Relaxed point defects in FeAsS (P21/c)

Each is one defect in a periodic cell, named by the atoms that it adds and removes. Nearby atoms may have rearranged, and its site needn't be the most stable one. Unless it was free, the lattice is the bulk crystal's, which may come from another functional.

S in place of one Fe atom (As24Fe23S25, charge +3, atomic moments summing to 1 μB), loosely relaxed in r2SCAN:
72
Lattice="1.472 0 10.6169 7.81 -5.6431 -5.3118 7.81 5.6431 -5.3118" pbc="T T T"
As 12.813 0.76 -8.67
Fe 12.728 -0.05 -6.423
S 14.727 0.768 -6.299
As 11.804 2.084 -6.026
As 9.529 -2.062 -4.623
As 9.678 3.306 -4.631
S 6.557 -0.712 -4.373
S 12.27 -0.74 -4.396
Fe 14.289 0.049 -4.271
Fe 8.589 0.071 -4.236
Fe 11.662 -2.778 -3.754
Fe 5.967 -2.735 -3.743
Fe 11.704 2.842 -3.728
Fe 5.984 2.893 -3.733
S 7.998 -3.419 -3.575
S 8.009 2.065 -3.573
As 4.991 0.726 -3.348
As 10.736 0.705 -3.337
As 8.48 -0.713 -1.97
As 14.135 -0.736 -2.031
S 5.5 -2.057 -1.718
S 11.203 -2.078 -1.722
S 11.233 3.534 -1.688
S 5.491 3.561 -1.702
As 8.533 4.843 -1.732
Fe 7.523 -2.83 -1.571
Fe 7.53 2.781 -1.577
Fe 16.222 -0.036 -1.185
Fe 4.895 -0.031 -1.078
Fe 10.603 -0.048 -1.085
S 6.932 0.742 -0.936
S 12.633 0.74 -0.95
As 9.653 -3.536 -0.689
As 3.927 2.078 -0.698
As 9.661 2.068 -0.673
As 7.44 -2.068 0.681
As 13.097 -2.059 0.658
As 7.431 3.557 0.702
S 15.641 -0.746 0.777
S 4.492 -0.764 0.944
S 10.138 -0.722 0.936
Fe 6.486 0.059 1.078
Fe 12.156 0.07 1.075
S 1.164 -0.255 1.347
Fe 9.552 -2.752 1.553
Fe 9.547 2.874 1.579
S 5.915 -3.561 1.713
S 11.578 -3.543 1.676
S 5.891 2.086 1.708
S 11.573 2.099 1.699
As 8.593 -4.876 1.902
As 8.602 0.74 1.971
As 3.119 0.729 2.11
As 6.394 -0.744 3.335
As 12.071 -0.719 3.317
S 9.079 -2.073 3.581
S 9.069 3.566 3.579
Fe 5.434 -2.876 3.733
Fe 11.093 -2.874 3.699
Fe 5.425 2.775 3.728
Fe 11.109 2.784 3.734
Fe 8.499 -0.043 4.225
Fe 2.826 -0.054 4.267
S 10.519 0.731 4.346
S 4.866 0.74 4.385
As 7.536 -3.539 4.615
As 7.548 2.079 4.604
As 5.322 -2.076 5.988
S 2.355 -0.737 6.281
Fe 4.368 0.055 6.379
As 4.239 -0.718 8.648
S 2.61 0.766 9.482

S in place of one Fe atom (As24Fe23S25, charge +1, atomic moments summing to 1 μB), relaxed in r2SCAN:
72
Lattice="1.472 0 10.6169 7.81 -5.6431 -5.3118 7.81 5.6431 -5.3118" pbc="T T T"
As 12.833 0.74 -8.68
Fe 12.726 -0.052 -6.424
S 14.728 0.76 -6.298
As 11.797 2.081 -6.028
As 9.536 -2.063 -4.641
As 9.656 3.309 -4.623
S 6.554 -0.713 -4.375
S 12.268 -0.743 -4.398
Fe 14.278 0.051 -4.278
Fe 8.586 0.074 -4.233
Fe 11.663 -2.78 -3.752
Fe 5.945 2.858 -3.75
Fe 5.97 -2.74 -3.747
Fe 11.696 2.845 -3.732
S 8.002 -3.414 -3.577
S 7.96 2.072 -3.58
As 5 0.743 -3.335
As 10.726 0.708 -3.341
As 8.476 -0.71 -1.968
As 14.14 -0.736 -2.022
S 5.496 -2.058 -1.721
S 11.199 -2.079 -1.723
S 11.236 3.538 -1.689
S 5.492 3.55 -1.728
As 8.53 4.838 -1.742
Fe 7.52 -2.832 -1.57
Fe 7.538 2.773 -1.558
Fe 16.219 -0.037 -1.209
Fe 4.896 -0.04 -1.075
Fe 10.6 -0.046 -1.092
S 12.634 0.739 -0.957
S 6.927 0.746 -0.938
As 9.65 -3.541 -0.684
As 3.926 2.086 -0.701
As 9.656 2.068 -0.671
As 7.441 -2.072 0.682
As 13.125 -2.068 0.656
As 7.431 3.558 0.698
S 15.703 -0.745 0.835
S 4.488 -0.762 0.941
S 10.145 -0.725 0.933
Fe 6.489 0.054 1.082
Fe 12.162 0.07 1.066
S 1.132 -0.236 1.36
Fe 9.548 -2.752 1.55
Fe 9.553 2.87 1.577
S 5.908 -3.566 1.709
S 11.581 -3.535 1.682
S 5.89 2.085 1.708
S 11.577 2.095 1.701
As 8.587 -4.886 1.922
As 8.604 0.739 1.969
As 3.11 0.728 2.101
As 6.395 -0.741 3.335
As 12.077 -0.723 3.302
S 9.095 -2.072 3.582
S 9.06 3.573 3.573
Fe 5.438 -2.873 3.733
Fe 11.119 -2.838 3.689
Fe 5.412 2.777 3.718
Fe 11.108 2.787 3.737
Fe 8.497 -0.039 4.22
Fe 2.831 -0.053 4.27
S 10.517 0.735 4.347
S 4.865 0.744 4.391
As 7.543 -3.55 4.607
As 7.53 2.09 4.614
As 5.325 -2.073 5.989
S 2.357 -0.736 6.282
Fe 4.373 0.053 6.384
As 4.233 -0.703 8.655
S 2.658 0.76 9.535

S in place of one Fe atom (As24Fe23S25, charge +5, atomic moments summing to 1.1 μB), loosely relaxed in r2SCAN:
72
Lattice="1.472 0 10.6169 7.81 -5.6431 -5.3118 7.81 5.6431 -5.3118" pbc="T T T"
As 12.791 0.743 -8.661
Fe 12.72 -0.054 -6.411
S 14.717 0.751 -6.268
As 11.791 2.081 -6.016
As 9.574 -2.056 -4.645
As 9.666 3.313 -4.642
S 6.528 -0.717 -4.381
S 12.262 -0.737 -4.379
Fe 14.288 0.046 -4.245
Fe 8.577 0.062 -4.226
Fe 5.956 -2.754 -3.738
Fe 11.656 -2.776 -3.744
Fe 5.978 2.883 -3.724
Fe 11.688 2.854 -3.724
S 7.973 -3.342 -3.557
S 8.013 2.067 -3.566
As 4.978 0.718 -3.343
As 10.729 0.707 -3.326
As 8.479 -0.71 -1.956
As 14.109 -0.743 -2.01
S 5.489 -2.068 -1.711
S 11.197 -2.077 -1.711
S 11.222 3.536 -1.687
S 5.485 3.56 -1.686
As 8.533 4.842 -1.71
Fe 7.535 -2.87 -1.57
Fe 7.523 2.781 -1.577
Fe 16.21 -0.035 -1.191
Fe 10.597 -0.052 -1.078
Fe 4.895 -0.036 -1.08
S 6.932 0.739 -0.931
S 12.625 0.745 -0.947
As 9.654 -3.538 -0.69
As 3.936 2.076 -0.693
As 9.657 2.066 -0.667
As 7.43 -2.055 0.706
As 13.094 -2.058 0.66
As 7.427 3.547 0.717
S 15.63 -0.743 0.797
S 4.478 -0.761 0.944
S 10.127 -0.722 0.941
Fe 6.476 0.056 1.077
Fe 12.146 0.066 1.076
S 1.121 -0.175 1.4
Fe 9.548 -2.762 1.572
Fe 9.545 2.874 1.586
S 5.897 -3.562 1.719
S 11.579 -3.54 1.686
S 5.885 2.083 1.714
S 11.567 2.089 1.708
As 8.589 -4.877 1.898
As 8.595 0.74 1.973
As 3.116 0.735 2.117
As 6.387 -0.744 3.336
As 12.067 -0.71 3.321
S 9.07 -2.068 3.592
S 9.057 3.567 3.58
Fe 5.42 -2.868 3.734
Fe 11.093 -2.865 3.7
Fe 5.418 2.77 3.734
Fe 11.099 2.789 3.74
Fe 8.489 -0.046 4.23
Fe 2.836 -0.058 4.286
S 10.505 0.731 4.347
S 4.876 0.74 4.393
As 7.525 -3.542 4.608
As 7.543 2.076 4.602
As 5.304 -2.078 5.988
S 2.351 -0.745 6.294
Fe 4.358 0.054 6.378
As 4.233 -0.72 8.655
S 2.636 0.766 9.504

S in place of one As atom (As63Fe64S65, charge +1), relaxed in r2SCAN:
192
Lattice="7.81 11.2861 -5.3118 -7.81 11.2861 5.3118 14.9795 0 5.3029" pbc="T T T"
S 6.562 10.549 -4.371
Fe 8.587 11.359 -4.225
Fe 5.974 8.513 -3.741
Fe 5.989 14.153 -3.746
S 7.972 13.349 -3.579
As 5.012 12.019 -3.34
As 10.708 12.016 -3.339
As 8.492 10.549 -1.968
As 14.187 10.549 -1.978
S 5.512 9.201 -1.715
S 11.209 9.199 -1.716
S 5.516 14.843 -1.716
Fe 7.539 8.418 -1.575
Fe 7.549 14.058 -1.586
Fe 4.922 5.596 -1.089
Fe 4.918 11.239 -1.086
Fe 10.612 11.236 -1.087
Fe 16.306 11.239 -1.09
Fe 4.92 16.877 -1.086
S 18.333 12.021 -0.951
S 6.947 6.381 -0.947
S 6.944 12.019 -0.939
S 12.636 12.022 -0.95
S 6.946 17.659 -0.945
As 3.966 7.727 -0.688
As 9.66 7.727 -0.686
As 3.962 13.369 -0.685
As 9.661 13.368 -0.684
As 15.351 13.373 -0.69
As 3.963 19.011 -0.685
S 1.729 3.548 0.672
As 7.43 3.56 0.675
As 1.743 9.189 0.681
As 7.436 9.201 0.683
As 13.133 9.201 0.679
As 18.83 9.201 0.676
As 1.74 14.842 0.684
As 7.437 14.843 0.687
As 13.134 14.846 0.684
As 1.736 20.486 0.687
S -1.248 4.901 0.934
S 4.455 4.919 0.929
S 10.15 4.906 0.937
S -1.239 10.542 0.942
S 4.456 10.548 0.941
S 10.151 10.548 0.942
S 15.847 10.548 0.936
S -1.24 16.191 0.943
S 4.455 16.19 0.941
S 10.153 16.193 0.947
Fe 0.816 5.627 1.069
Fe 6.478 5.689 1.079
Fe 12.179 5.69 1.078
Fe 0.787 11.325 1.082
Fe 6.482 11.334 1.083
Fe 12.177 11.335 1.078
Fe 17.874 11.334 1.076
Fe 0.785 16.977 1.083
Fe 6.482 16.975 1.08
Fe 12.179 16.977 1.08
Fe 3.804 2.884 1.538
Fe 9.552 2.868 1.566
Fe -1.83 8.497 1.568
Fe 3.86 8.509 1.569
Fe 9.556 8.511 1.569
Fe 15.255 8.51 1.566
Fe -1.834 14.152 1.571
Fe 3.861 14.153 1.57
Fe 9.556 14.154 1.571
Fe 15.252 14.153 1.564
Fe 3.859 19.798 1.569
Fe 9.555 19.798 1.569
S 5.86 2.09 1.703
S 0.198 7.701 1.708
S 5.888 7.728 1.712
S 11.583 7.728 1.709
S 17.282 7.727 1.704
S 0.193 13.366 1.711
S 5.886 13.37 1.712
S 11.583 13.37 1.711
S 17.28 13.369 1.706
S 0.19 19.015 1.712
S 5.886 19.014 1.709
S 11.583 19.015 1.71
As -2.792 6.377 1.974
As 2.916 6.373 1.971
As 8.601 6.379 1.968
As 14.298 6.382 1.962
As -2.787 12.018 1.969
As 2.905 12.02 1.97
As 8.601 12.022 1.972
As 14.298 12.021 1.965
As -2.79 17.667 1.967
As 2.905 17.665 1.969
As 8.601 17.667 1.97
As 14.301 17.667 1.967
As 6.376 4.907 3.335
As 12.072 4.906 3.331
As 17.785 4.916 3.331
As 0.686 10.542 3.337
As 6.38 10.548 3.339
As 12.078 10.547 3.336
As 17.775 10.547 3.331
As 0.685 16.19 3.337
As 6.381 16.191 3.338
As 12.078 16.191 3.338
As 17.776 16.19 3.334
As 0.687 4.901 3.353
S 3.394 3.562 3.607
S 9.092 3.558 3.591
S 14.771 3.564 3.582
S -2.293 9.193 3.594
S 3.398 9.199 3.595
S 9.094 9.201 3.595
S 14.794 9.198 3.59
S -2.295 14.841 3.594
S 3.398 14.843 3.595
S 9.096 14.843 3.598
S 14.793 14.843 3.592
S 9.093 20.487 3.594
Fe 5.409 2.777 3.725
Fe 11.119 2.772 3.733
Fe -0.266 8.404 3.733
Fe 5.425 8.416 3.737
Fe 11.121 8.417 3.736
Fe 16.821 8.413 3.732
Fe -0.271 14.057 3.736
Fe 5.427 14.059 3.739
Fe 11.122 14.059 3.739
Fe 16.821 14.059 3.731
Fe 5.425 19.703 3.734
Fe 11.121 19.703 3.734
Fe 2.803 5.592 4.23
Fe 8.499 5.594 4.223
Fe 14.2 5.587 4.219
Fe -2.891 11.233 4.225
Fe 2.804 11.235 4.225
Fe 8.501 11.239 4.229
Fe 14.2 11.233 4.22
Fe 2.804 16.881 4.224
Fe 8.501 16.879 4.226
Fe 14.199 16.881 4.221
S 16.228 6.373 4.349
S 4.831 6.38 4.368
S 10.525 6.379 4.363
S -0.865 12.018 4.365
S 4.829 12.02 4.365
S 10.526 12.024 4.368
S 16.225 12.019 4.36
S 4.83 17.665 4.363
S 10.527 17.666 4.363
S 16.226 17.665 4.361
As 13.24 2.083 4.616
As 1.851 7.727 4.629
As 7.545 7.727 4.624
As 13.244 7.725 4.615
As -3.833 13.361 4.613
As 1.849 13.367 4.623
As 7.546 13.37 4.626
As 13.245 13.367 4.62
As 7.545 19.013 4.622
As 13.243 19.013 4.619
As 11.017 3.554 5.986
As -0.375 9.201 5.99
As 5.323 9.201 5.992
As 11.023 9.201 5.99
As 5.321 14.844 5.986
As 11.024 14.846 5.997
S 8.039 4.905 6.249
S -3.362 10.549 6.25
S 2.339 10.55 6.25
S 8.038 10.55 6.252
S 8.041 16.195 6.253
Fe 10.068 5.689 6.39
Fe -1.34 11.337 6.391
Fe 4.367 11.334 6.391
Fe 10.064 11.338 6.398
Fe 10.068 16.975 6.39
Fe 7.446 8.513 6.878
Fe 7.445 14.158 6.895
S 9.472 7.728 7.019
S 3.77 13.37 7.019
S 9.467 13.377 7.043
As 0.785 12.025 7.277
As 6.487 12.022 7.279
As 4.264 10.548 8.644
As 9.968 10.546 8.647
S 6.982 9.2 8.903
Fe 9.01 8.419 9.046
Fe 9.011 14.082 9.106
Fe 6.386 11.239 9.534
S 8.412 12.016 9.676

As in place of one S atom (As65Fe64S63, charge -1), relaxed in r2SCAN:
192
Lattice="7.81 11.2861 -5.3118 -7.81 11.2861 5.3118 14.9795 0 5.3029" pbc="T T T"
S 6.578 10.55 -4.365
Fe 8.608 11.329 -4.248
Fe 5.97 8.51 -3.735
Fe 5.979 14.163 -3.747
S 8.01 13.381 -3.602
As 5.037 12.023 -3.31
As 10.712 12.021 -3.34
As 8.507 10.523 -1.987
As 14.193 10.548 -1.975
S 5.503 9.201 -1.704
S 11.214 9.199 -1.717
S 5.525 14.847 -1.716
Fe 7.536 8.395 -1.574
Fe 7.569 14.13 -1.604
Fe 4.913 5.588 -1.083
Fe 4.843 11.209 -1.076
Fe 10.633 11.231 -1.092
Fe 16.311 11.239 -1.09
Fe 4.915 16.882 -1.085
As 6.966 12.044 -0.952
S 6.937 6.375 -0.943
S 12.645 12.022 -0.948
S 18.34 12.023 -0.943
S 6.941 17.676 -0.944
As 3.956 7.722 -0.683
As 9.655 7.724 -0.688
As 3.956 13.357 -0.682
As 9.653 13.375 -0.696
As 15.357 13.371 -0.688
As 3.96 19.012 -0.685
As 1.739 3.561 0.677
As 7.436 3.556 0.681
As 1.737 9.201 0.681
As 7.42 9.209 0.684
As 13.134 9.201 0.677
As 18.834 9.205 0.682
As 1.741 14.842 0.684
As 7.44 14.845 0.669
As 13.134 14.844 0.68
As 1.742 20.486 0.679
S -1.24 4.911 0.94
S 4.453 4.903 0.942
S 10.151 4.906 0.938
S 10.151 10.55 0.93
S -1.246 10.55 0.942
S 15.852 10.551 0.937
S -1.243 16.191 0.943
S 4.456 16.189 0.94
S 10.152 16.194 0.936
S 4.437 10.545 0.953
Fe 0.786 5.7 1.076
Fe 6.479 5.685 1.082
Fe 12.178 5.691 1.078
Fe 0.778 11.334 1.084
Fe 12.182 11.333 1.078
Fe 17.876 11.334 1.078
Fe 0.784 16.975 1.082
Fe 6.481 16.977 1.081
Fe 12.18 16.977 1.084
Fe 6.453 11.309 1.151
Fe 3.861 2.867 1.569
Fe 9.556 2.868 1.568
Fe -1.841 8.513 1.57
Fe 3.847 8.501 1.577
Fe 9.552 8.511 1.565
Fe 15.252 8.512 1.562
Fe -1.84 14.154 1.571
Fe 3.858 14.152 1.572
Fe 9.558 14.156 1.564
Fe 15.255 14.154 1.565
Fe 3.861 19.796 1.569
Fe 9.555 19.798 1.571
S 5.887 2.084 1.712
S 0.187 7.732 1.71
S 5.878 7.722 1.716
S 11.579 7.729 1.706
S 17.28 7.728 1.706
S 0.188 13.37 1.712
S 5.884 13.356 1.721
S 11.582 13.37 1.704
S 17.285 13.369 1.711
S 0.188 19.01 1.714
S 5.887 19.013 1.71
S 11.583 19.013 1.713
As 8.588 12.023 1.947
As -2.792 6.38 1.97
As 2.903 6.38 1.971
As 8.597 6.382 1.966
As 14.297 6.381 1.963
As -2.796 12.023 1.971
As 2.901 12.016 1.972
As 14.298 12.024 1.965
As -2.795 17.666 1.975
As 2.904 17.664 1.969
As 8.601 17.665 1.967
As 14.299 17.667 1.966
As 0.698 4.932 3.331
As 6.381 4.905 3.338
As 12.077 4.906 3.334
As 17.774 4.904 3.33
As 0.683 10.55 3.337
As 12.074 10.549 3.33
As 17.758 10.541 3.331
As 0.682 16.189 3.339
As 6.38 16.188 3.333
As 12.078 16.191 3.334
As 17.779 16.188 3.332
As 6.376 10.541 3.357
S 3.404 3.563 3.594
S 9.097 3.558 3.594
S 14.793 3.559 3.589
S -2.3 9.202 3.596
S 3.397 9.199 3.6
S 9.092 9.203 3.59
S 14.788 9.2 3.589
S -2.3 14.841 3.597
S 3.397 14.842 3.595
S 9.094 14.842 3.588
S 14.792 14.843 3.591
S 9.096 20.487 3.596
Fe 5.429 2.774 3.737
Fe 11.123 2.775 3.735
Fe -0.273 8.423 3.738
Fe 5.422 8.411 3.748
Fe 11.12 8.417 3.732
Fe 16.81 8.415 3.728
Fe -0.273 14.058 3.738
Fe 5.422 14.062 3.742
Fe 11.122 14.061 3.731
Fe 16.817 14.061 3.732
Fe 5.428 19.701 3.735
Fe 11.122 19.703 3.739
Fe 2.809 5.602 4.227
Fe 8.5 5.594 4.222
Fe 14.195 5.597 4.215
Fe -2.895 11.237 4.226
Fe 2.8 11.237 4.231
Fe 8.502 11.238 4.224
Fe 14.19 11.238 4.22
Fe 2.803 16.88 4.225
Fe 8.5 16.879 4.221
Fe 14.197 16.881 4.22
S 4.832 6.378 4.369
S 10.526 6.38 4.362
S 16.223 6.379 4.356
S -0.869 12.022 4.367
S 4.827 12.022 4.376
S 10.524 12.022 4.357
S 16.216 12.021 4.359
S 4.829 17.664 4.364
S 10.526 17.665 4.364
S 16.225 17.663 4.36
As 13.245 2.084 4.623
As 1.848 7.73 4.627
As 7.545 7.726 4.623
As 13.239 7.728 4.617
As -3.852 13.369 4.626
As 1.847 13.37 4.625
As 7.545 13.367 4.62
As 13.239 13.37 4.619
As 7.546 19.011 4.622
As 13.243 19.015 4.625
As 11.025 3.557 5.992
As -0.373 9.202 5.993
As 5.322 9.2 5.996
As 11.02 9.202 5.986
As 5.322 14.844 5.992
As 11.02 14.843 5.985
S 8.041 4.906 6.249
S 8.04 10.549 6.246
S 8.039 16.191 6.246
S -3.353 10.548 6.252
S 2.34 10.549 6.255
Fe 10.067 5.69 6.388
Fe -1.328 11.333 6.393
Fe 4.365 11.333 6.398
Fe 10.066 11.335 6.387
Fe 10.065 16.976 6.388
Fe 7.445 8.512 6.877
Fe 7.443 14.154 6.875
S 9.472 7.727 7.017
S 3.773 13.369 7.024
S 9.471 13.372 7.016
As 0.791 12.023 7.281
As 6.488 12.022 7.278
As 9.965 10.549 8.639
As 4.269 10.549 8.651
S 6.984 9.2 8.903
Fe 9.01 8.415 9.042
Fe 9.01 14.061 9.038
Fe 6.389 11.238 9.53
S 8.417 12.023 9.666
